Relaxed structures from a DFT study of a free-standing (010) film of 8 cation layers cut from polar orthorhombic (Pca21) ZrO2; polar axis c, with 2 H2O taken up on each face per 27 Å² cell

They can include metastable forms, forms that only their symmetry keeps from distorting, and reference structures, such as a clean host or a free molecule. Many lattices were held, and may come from another functional. Learned potentials proposed many of the starting structures, and made any amorphous part.

A film (8 H, 36 O and 16 Zr atoms), relaxed in r2SCAN+rVV10:
60
Lattice="5.0847 0 0 0 5.2732 0 0 0 35.6" pbc="T T F"
H 4.833 3.661 6.991
H 2.292 4.253 6.991
O 3.967 3.284 7.234
O 1.425 4.63 7.233
H 4.171 0.456 7.258
H 1.626 2.188 7.259
O 4.304 0.63 8.194
O 1.761 2.011 8.195
Zr 1.191 0.144 9.06
Zr 3.733 2.496 9.06
O 5.037 3.88 10.001
O 2.495 4.033 10.001
O 2.47 1.288 10.432
O 5.012 1.352 10.432
Zr 1.223 2.799 11.383
Zr 3.766 5.114 11.383
O 3.109 3.315 12.355
O 0.567 4.597 12.355
O 3.115 0.681 13.118
O 0.573 1.958 13.118
Zr 1.241 0.166 14.09
Zr 3.783 2.473 14.09
O 5.059 3.868 15.07
O 2.517 4.043 15.069
O 5.058 1.23 15.466
O 2.515 1.409 15.467
Zr 1.238 2.801 16.447
Zr 3.781 5.11 16.447
O 3.088 3.332 17.439
O 0.546 4.579 17.439
O 3.088 0.696 18.161
O 0.546 1.943 18.161
Zr 1.238 0.165 19.154
Zr 3.781 2.474 19.154
O 5.057 3.867 20.134
O 2.515 4.045 20.134
O 5.059 1.232 20.53
O 2.516 1.407 20.531
Zr 1.24 2.803 21.51
Zr 3.782 5.11 21.51
O 3.114 3.318 22.482
O 0.572 4.595 22.482
O 3.108 0.679 23.245
O 0.566 1.961 23.245
Zr 1.223 0.162 24.216
Zr 3.765 2.478 24.217
O 2.469 3.925 25.168
O 5.011 3.989 25.168
O 5.036 1.244 25.599
O 2.494 1.397 25.599
Zr 1.19 2.781 26.54
Zr 3.732 5.133 26.54
O 4.303 3.268 27.406
O 1.76 4.648 27.405
H 4.17 3.094 28.342
H 1.624 4.827 28.34
O 3.967 0.648 28.366
O 1.425 1.993 28.366
H 4.833 1.026 28.609
H 2.292 1.618 28.609

A film (8 H, 36 O and 16 Zr atoms), relaxed in r2SCAN+rVV10:
60
Lattice="5.0847 0 0 0 5.2732 0 0 0 35.8" pbc="T T F"
H 4.838 3.658 6.993
H 2.296 4.251 6.993
O 3.971 3.282 7.236
O 1.429 4.627 7.236
H 4.176 0.454 7.259
H 1.632 2.184 7.26
O 4.309 0.628 8.196
O 1.766 2.007 8.196
Zr 1.196 0.142 9.062
Zr 3.738 2.494 9.062
O 5.042 3.877 10.003
O 2.5 4.031 10.003
O 2.474 1.285 10.434
O 5.017 1.35 10.434
Zr 1.228 2.796 11.385
Zr 3.77 5.112 11.385
O 3.113 3.313 12.356
O 0.57 4.595 12.356
O 3.118 0.678 13.118
O 0.576 1.956 13.118
Zr 1.245 0.163 14.089
Zr 3.787 2.471 14.089
O 5.063 3.865 15.07
O 2.52 4.042 15.07
O 5.062 1.225 15.464
O 2.519 1.408 15.464
Zr 1.241 2.797 16.446
Zr 3.784 5.11 16.446
O 3.081 3.336 17.445
O 0.538 4.571 17.445
O 3.086 0.698 18.152
O 0.543 1.936 18.152
Zr 1.249 0.158 19.149
Zr 3.791 2.475 19.149
O 5.068 3.849 20.151
O 2.525 4.058 20.151
O 5.068 1.206 20.516
O 2.526 1.427 20.516
Zr 1.239 2.788 21.519
Zr 3.781 5.119 21.519
O 3.007 3.38 22.564
O 0.465 4.526 22.564
O 3.052 0.725 23.188
O 0.51 1.908 23.188
Zr 1.292 0.122 24.208
Zr 3.834 2.51 24.207
O 5.052 3.77 25.334
O 2.51 4.135 25.334
O 0.041 1.107 25.538
O 2.583 1.525 25.538
Zr 1.244 2.695 26.68
Zr 3.787 5.21 26.68
O 2.876 3.53 27.776
O 0.333 4.375 27.775
O 2.192 0.89 27.908
O 4.734 1.742 27.909
H 3.582 2.861 27.977
H 1.039 5.044 27.976
H 2.478 1.074 28.807
H 5.021 1.558 28.807

A film (8 H, 36 O and 16 Zr atoms), relaxed in r2SCAN+rVV10:
60
Lattice="5.0847 0 0 0 5.2732 0 0 0 35.6" pbc="T T F"
H 2.639 3.671 6.985
H 0.097 4.245 6.985
H 3.297 0.494 7.217
H 0.755 2.149 7.217
O 3.51 3.304 7.229
O 0.968 4.611 7.229
O 3.172 0.651 8.157
O 0.629 1.99 8.157
Zr 1.223 0.138 9.044
Zr 3.765 2.504 9.044
O 5.049 3.9 10.009
O 2.506 4.014 10.009
O 5.036 1.265 10.409
O 2.493 1.376 10.41
Zr 1.228 2.795 11.385
Zr 3.77 5.119 11.384
O 3.087 3.329 12.374
O 0.545 4.584 12.374
O 3.092 0.694 13.105
O 0.549 1.946 13.105
Zr 1.237 0.164 14.093
Zr 3.779 2.476 14.092
O 5.057 3.863 15.078
O 2.515 4.049 15.078
O 5.056 1.226 15.467
O 2.514 1.413 15.468
Zr 1.236 2.8 16.454
Zr 3.779 5.111 16.453
O 3.082 3.333 17.447
O 0.54 4.578 17.447
O 3.08 0.697 18.165
O 0.538 1.941 18.165
Zr 1.233 0.164 19.16
Zr 3.775 2.474 19.159
O 5.052 3.866 20.14
O 2.51 4.045 20.14
O 5.054 1.231 20.536
O 2.511 1.407 20.536
Zr 1.235 2.802 21.516
Zr 3.777 5.109 21.516
O 3.109 3.317 22.488
O 0.566 4.594 22.488
O 3.103 0.678 23.251
O 0.56 1.96 23.25
Zr 1.217 0.161 24.222
Zr 3.76 2.477 24.223
O 2.464 3.924 25.174
O 5.006 3.988 25.174
O 5.031 1.243 25.605
O 2.489 1.396 25.605
Zr 1.185 2.78 26.546
Zr 3.727 5.132 26.546
O 4.298 3.266 27.412
O 1.755 4.647 27.411
H 4.164 3.092 28.348
H 1.62 4.824 28.347
O 3.961 0.647 28.372
O 1.419 1.992 28.372
H 4.827 1.024 28.615
H 2.285 1.616 28.615
